Relaxed point defects in PbGaF7 (P3121)

Each is one defect in a periodic cell, named by the atoms that it adds and removes. Nearby atoms may have rearranged, and its site needn't be the most stable one. Unless it was free, the lattice is the bulk crystal's, which may come from another functional.

One interstitial Ag atom (AgF42Ga6Pb6, net moment 1 μB), relaxed in r2SCAN with the lattice free:
55
Lattice="7.354 0.0313 0.1376 3.6508 -6.432 0.2858 10.664 -5.7945 -18.2233" pbc="T T T"
F 13.561 -6.012 -18.137
F 16.811 -9.745 -17.967
F 18.407 -7.068 -17.878
F 13.104 -8.294 -16.702
F 15.837 -7.348 -16.682
F 18.8 -10.763 -16.564
F 12.222 -5.044 -15.842
Ag 14.135 -5.391 -15.275
Pb 13.79 -10.373 -15.152
F 16.065 -5.583 -14.609
F 12.299 -9.486 -13.405
F 13.324 -6.167 -13.444
F 15.097 -10.218 -13.187
F 15.12 -7.791 -12.064
F 17.287 -9.326 -11.95
F 7.917 -4.961 -11.853
Ga 11.8 -9.509 -11.652
Ga 15.437 -9.586 -11.512
F 12.014 -7.624 -11.527
Pb 13.705 -6.336 -11.445
F 12.208 -4.869 -11.113
F 13.596 -9.709 -11.026
F 9.789 -6.627 -10.113
F 11.224 -9.408 -9.83
F 15.737 -8.989 -9.724
F 13.954 -6.609 -9.513
Pb 9.928 -8.065 -8.741
F 8.999 -4.247 -7.761
F 6.04 -3.371 -7.792
F 8.332 -7.248 -7.559
F 11.318 -7.434 -7.475
F 6.586 -5.599 -6.326
F 11.488 -4.53 -6.33
F 13.632 -8.267 -6.135
Ga 5.808 -3.889 -5.974
Pb 9.488 -3.869 -5.896
Ga 7.647 -7.104 -5.809
F 5.05 -2.182 -5.586
F 7.485 -3.221 -5.495
F 9.019 -5.91 -5.345
F 11.527 -6.948 -4.217
F 5.543 -4.396 -4.172
F 6.995 -6.973 -4.032
F 9.995 -3.53 -4.028
Pb 5.324 -6.161 -2.961
F 6.42 -2.195 -2.152
F 1.87 -1.452 -2.006
F 6.993 -5.298 -1.909
F 4.16 -5.308 -1.595
F 3.828 -2.575 -0.795
F 8.659 -3.617 -0.564
F 9.021 -6.283 -0.516
Pb 5.794 -1.903 -0.311
Ga 2.126 -1.982 -0.182
Ga 7.59 -5.117 -0.123
